Relaxed crystal structures

In2Te2S (Cc), relaxed in r2SCAN+rVV10:
{"group": "Cc", "cell": {"a": 7.268, "b": 12.944, "c": 7.261, "beta": 108.99}, "sites": [["In", "4a", -0.003, 0.0914, -0.0203], ["In", "4a", 0, 0.2559, 0.5], ["Te", "4a", 0.1046, 0.4273, 0.3376], ["S", "4a", 0.1278, 0.2538, 0.8731], ["Te", "4a", 0.18, 0.0856, 0.3852]]}
